Relaxed structures: P42/mnm RuO2(110) on P213 PdGa(100)

5 cells of RuO2(110) on 4 of PdGa(100), with [1-11] along [011]; the film is strained by −0.6% and −2.1% in the plane and +0.5% along its normal. The learned potential PET-MAD placed the film on the substrate, for up to three pairs of terminations. DFT then relaxed up to 6 Å on each side of the interface, with the rest of the substrate held and the rest of the film rigid, and the same atoms of each slab alone.

The interface (40 Ga, 80 O, 40 Pd and 40 Ru atoms), relaxed in r2SCAN+rVV10:
200
Lattice="4.8894 4.8894 0 -9.7789 9.7789 0 0 0 38.4" pbc="T T F"
Ga 1.675 1.848 7.295
Pd -4.107 4.258 7.348
Pd 0.782 4.258 7.348
Ga -3.215 6.737 7.295
Ga 1.675 6.737 7.295
Pd -8.997 9.148 7.348
Pd -4.107 9.148 7.348
Ga -3.215 11.627 7.295
Ga -1.65 4.172 7.985
Ga 3.239 4.172 7.985
Ga -6.54 9.061 7.985
Ga -1.65 9.061 7.985
Pd -0.738 1.752 8.195
Pd -5.628 6.641 8.195
Pd -0.738 6.641 8.195
Pd -5.628 11.531 8.195
Ga 0.75 3.23 9.679
Pd -3.159 5.651 9.688
Pd 1.731 5.651 9.688
Ga -4.139 8.119 9.679
Ga 0.75 8.119 9.679
Pd -8.048 10.54 9.688
Pd -3.159 10.54 9.688
Ga -4.139 13.009 9.679
Ga -0.777 0.781 10.559
Pd -1.739 3.185 10.628
Pd 3.151 3.185 10.628
Ga -5.666 5.671 10.559
Ga -0.777 5.671 10.559
Pd -6.628 8.074 10.628
Pd -1.738 8.074 10.628
Ga -5.666 10.56 10.559
Pd -4.193 4.193 12.034
Pd 0.696 4.193 12.034
Pd -9.083 9.083 12.034
Pd -4.193 9.083 12.034
Ga 1.677 1.677 12.106
Ga -3.213 6.566 12.106
Ga 1.677 6.566 12.106
Ga -3.212 11.456 12.106
Pd -0.703 1.767 13.037
Ga 3.199 4.119 12.978
Ga -1.693 4.154 12.975
Ga -6.558 8.989 13.006
Ga -1.696 9.008 13.018
Pd -5.585 6.626 13.086
Pd -0.709 6.647 13.058
Pd -5.584 11.5 13.057
Pd 1.731 5.609 14.438
Pd -8.028 10.459 14.43
Ga 0.783 3.206 14.514
Pd -3.133 5.611 14.499
Ga 0.734 8.133 14.52
Pd -3.149 10.46 14.51
Ga -4.111 12.948 14.497
Ga -4.136 8.092 14.585
Ga 4.115 5.595 15.307
Pd -1.741 3.207 15.447
Ga -0.708 5.699 15.413
Ga -5.633 10.511 15.425
Ga -0.784 10.512 15.438
Pd 3.161 3.18 15.456
Pd -6.671 8.028 15.525
Pd -1.797 8.041 15.616
Pd -4.212 13.899 16.805
Pd -4.135 4.215 16.886
Pd 0.798 4.21 16.901
Ga -8.075 11.357 16.86
Ga 1.718 6.605 16.96
Pd -4.202 9.069 16.968
Ga -3.261 6.577 17.181
Ga -3.313 11.558 17.321
Pd -0.624 1.735 17.511
Ga -1.634 4.27 17.734
Pd -5.678 6.618 17.845
Pd -0.499 6.712 17.816
Pd -5.884 11.447 17.808
Ga -6.648 9.052 17.925
Ga 3.026 4.102 18.02
Ga -1.525 9.092 18.025
O -2.326 5.92 18.933
O 4.425 4.864 19.076
O -3.129 8.907 19.073
O -4.126 11.75 19.136
O -1.411 3.061 19.164
O 0.969 2.117 20.285
Ru 1.589 3.977 20.331
O -4.551 6.808 20.32
O -7.834 8.985 20.347
Ru -0.319 9.854 20.337
Ru -0.836 1.527 20.441
O -3.605 3.851 20.363
O -0.033 5.066 20.391
O 2.257 5.823 20.366
Ru 0.642 6.907 20.401
Ru -2.77 7.385 20.438
Ru -6.184 7.877 20.376
O -0.984 7.996 20.412
O -5.511 9.718 20.395
Ru -7.165 10.818 20.368
O -1.959 10.942 20.419
O -6.518 12.657 20.372
Ru -4.712 13.246 20.426
Ru -1.833 4.484 20.506
Ru -3.722 10.313 20.455
O 4.558 4.949 21.621
O -1.308 2.998 21.656
O -2.31 5.946 21.677
O -3.257 8.832 21.652
O -4.232 11.79 21.652
O 1.626 3.964 22.307
O 0.636 6.905 22.337
O -6.205 7.9 22.341
O -0.334 9.846 22.311
O -7.185 10.817 22.316
Ru 2.115 2.509 23.542
Ru 1.134 5.436 23.549
Ru -5.717 6.416 23.549
O 0.32 1.903 23.558
Ru -1.314 2.997 23.579
O -2.947 4.09 23.568
O -0.661 4.838 23.572
Ru 4.556 4.953 23.564
Ru -2.295 5.932 23.59
O 2.924 6.044 23.559
O -3.926 7.021 23.575
O -1.639 7.77 23.582
Ru 0.147 8.377 23.554
O -8.483 8.748 23.564
Ru -3.268 8.857 23.576
Ru -6.691 9.356 23.554
O -4.897 9.957 23.564
O -2.616 10.697 23.564
Ru -4.245 11.796 23.573
O -5.875 12.893 23.56
O 1.621 3.974 24.808
O 0.643 6.908 24.808
O -6.202 7.885 24.808
O -0.335 9.841 24.808
O -7.18 10.819 24.808
O -1.316 2.996 25.502
O 4.552 4.952 25.502
O -2.294 5.93 25.502
O -3.272 8.863 25.502
O -4.249 11.797 25.502
Ru -0.827 1.528 26.728
O 0.976 2.131 26.744
O -3.609 3.861 26.749
Ru -1.805 4.462 26.728
O -0.001 5.065 26.744
O 2.258 5.817 26.749
O -4.587 6.795 26.749
Ru -2.783 7.396 26.728
O -0.979 7.999 26.744
O -7.825 8.977 26.744
O -5.565 9.729 26.749
Ru -3.761 10.329 26.728
O -1.957 10.932 26.744
O -6.543 12.662 26.749
Ru -4.739 13.263 26.728
Ru 1.617 3.974 26.764
Ru 0.639 6.907 26.764
Ru -6.206 7.885 26.764
Ru -0.339 9.841 26.764
Ru -7.184 10.819 26.764
O -1.314 2.996 27.948
O 4.554 4.952 27.948
O -2.291 5.93 27.948
O -3.269 8.864 27.948
O -4.247 11.797 27.948
O 1.612 3.97 28.707
O 0.634 6.904 28.707
O -6.211 7.882 28.707
O -0.344 9.838 28.707
O -7.189 10.815 28.707
Ru -1.321 2.991 29.823
Ru 4.546 4.947 29.823
Ru -2.299 5.925 29.823
Ru -3.277 8.858 29.823
Ru -4.255 11.792 29.823
O 0.287 1.897 29.971
Ru 2.1 2.505 30.001
O -2.928 4.086 29.959
O -0.691 4.831 29.971
Ru 1.122 5.439 30.001
O 2.94 6.042 29.959
Ru -5.723 6.417 30.001
O -3.905 7.02 29.959
O -1.669 7.765 29.971
Ru 0.145 8.373 30.001
O -8.514 8.742 29.971
Ru -6.7 9.35 30.001
O -4.883 9.954 29.959
O -2.647 10.698 29.971
O -5.861 12.887 29.959
O 1.619 3.975 31.114
O 0.641 6.909 31.114
O -6.204 7.887 31.114
O -0.337 9.842 31.114
O -7.182 10.82 31.114

The strained slab of P42/mnm RuO2(110) alone (80 O and 40 Ru atoms), relaxed in r2SCAN+rVV10:
120
Lattice="4.8894 4.8894 0 -9.7789 9.7789 0 0 0 25.6" pbc="T T F"
O -1.304 2.995 6.845
O 4.564 4.95 6.844
O -2.281 5.928 6.844
O -3.259 8.862 6.845
O -4.237 11.796 6.844
Ru -0.818 1.527 7.937
Ru -1.796 4.46 7.937
Ru -2.774 7.394 7.937
Ru -3.752 10.328 7.937
Ru -4.73 13.261 7.937
O 0.994 2.139 8.011
O -3.608 3.848 8.008
O 0.016 5.072 8.011
O 2.26 5.803 8.008
O -4.585 6.781 8.008
O -0.962 8.006 8.011
O -7.807 8.984 8.011
O -5.563 9.715 8.008
O -1.94 10.94 8.011
O -6.541 12.649 8.008
Ru 1.627 3.971 8.151
Ru 0.649 6.905 8.151
Ru -6.196 7.883 8.151
Ru -0.329 9.838 8.151
Ru -7.174 10.816 8.151
O -1.306 2.994 9.254
O 4.561 4.95 9.254
O -2.284 5.928 9.254
O -3.262 8.861 9.254
O -4.239 11.795 9.254
O 1.629 3.972 10.015
O 0.651 6.906 10.015
O -6.194 7.884 10.015
O -0.327 9.839 10.015
O -7.172 10.817 10.015
O 0.32 1.901 11.199
Ru 2.118 2.505 11.237
Ru -1.304 2.994 11.181
O -2.929 4.088 11.198
O -0.658 4.834 11.199
Ru 4.563 4.95 11.181
Ru 1.141 5.439 11.237
Ru -2.282 5.928 11.181
O 2.938 6.044 11.198
Ru -5.705 6.417 11.237
O -3.907 7.022 11.198
O -1.635 7.768 11.199
Ru 0.163 8.373 11.237
O -8.481 8.746 11.199
Ru -3.26 8.862 11.181
Ru -6.683 9.351 11.237
O -4.885 9.956 11.198
O -2.613 10.701 11.199
Ru -4.238 11.796 11.181
O -5.863 12.889 11.198
O 1.63 3.972 12.454
O 0.652 6.906 12.454
O -6.193 7.884 12.454
O -0.326 9.84 12.454
O -7.171 10.818 12.454
O -1.307 2.994 13.148
O 4.561 4.95 13.148
O -2.285 5.928 13.148
O -3.262 8.862 13.148
O -4.24 11.795 13.148
Ru -0.818 1.527 14.374
O 0.985 2.13 14.389
O -3.6 3.86 14.395
Ru 1.626 3.972 14.41
Ru -1.796 4.46 14.374
O 0.007 5.063 14.389
O 2.267 5.815 14.395
O -4.578 6.793 14.395
Ru 0.648 6.906 14.41
Ru -2.774 7.394 14.374
Ru -6.197 7.884 14.41
O -0.97 7.997 14.389
O -7.816 8.975 14.389
O -5.556 9.727 14.395
Ru -0.33 9.839 14.41
Ru -3.752 10.328 14.374
Ru -7.175 10.817 14.41
O -1.948 10.931 14.389
O -6.534 12.661 14.395
Ru -4.73 13.261 14.374
O -1.305 2.995 15.594
O 4.563 4.95 15.594
O -2.282 5.928 15.594
O -3.26 8.862 15.594
O -4.238 11.796 15.594
O 1.621 3.968 16.353
O 0.643 6.902 16.353
O -6.202 7.88 16.353
O -0.335 9.836 16.353
O -7.18 10.814 16.353
Ru -1.312 2.989 17.469
Ru 4.555 4.945 17.469
Ru -2.29 5.923 17.469
Ru -3.268 8.857 17.469
Ru -4.246 11.79 17.469
O 0.296 1.896 17.617
Ru 2.109 2.503 17.647
O -2.919 4.085 17.605
O -0.682 4.829 17.617
Ru 1.132 5.437 17.647
O 2.949 6.04 17.605
Ru -5.714 6.415 17.647
O -3.896 7.018 17.605
O -1.66 7.763 17.617
Ru 0.154 8.371 17.647
O -8.505 8.741 17.617
Ru -6.691 9.349 17.647
O -4.874 9.952 17.605
O -2.638 10.697 17.617
O -5.852 12.885 17.605
O 1.628 3.973 18.76
O 0.65 6.907 18.76
O -6.195 7.885 18.76
O -0.328 9.841 18.76
O -7.173 10.819 18.76
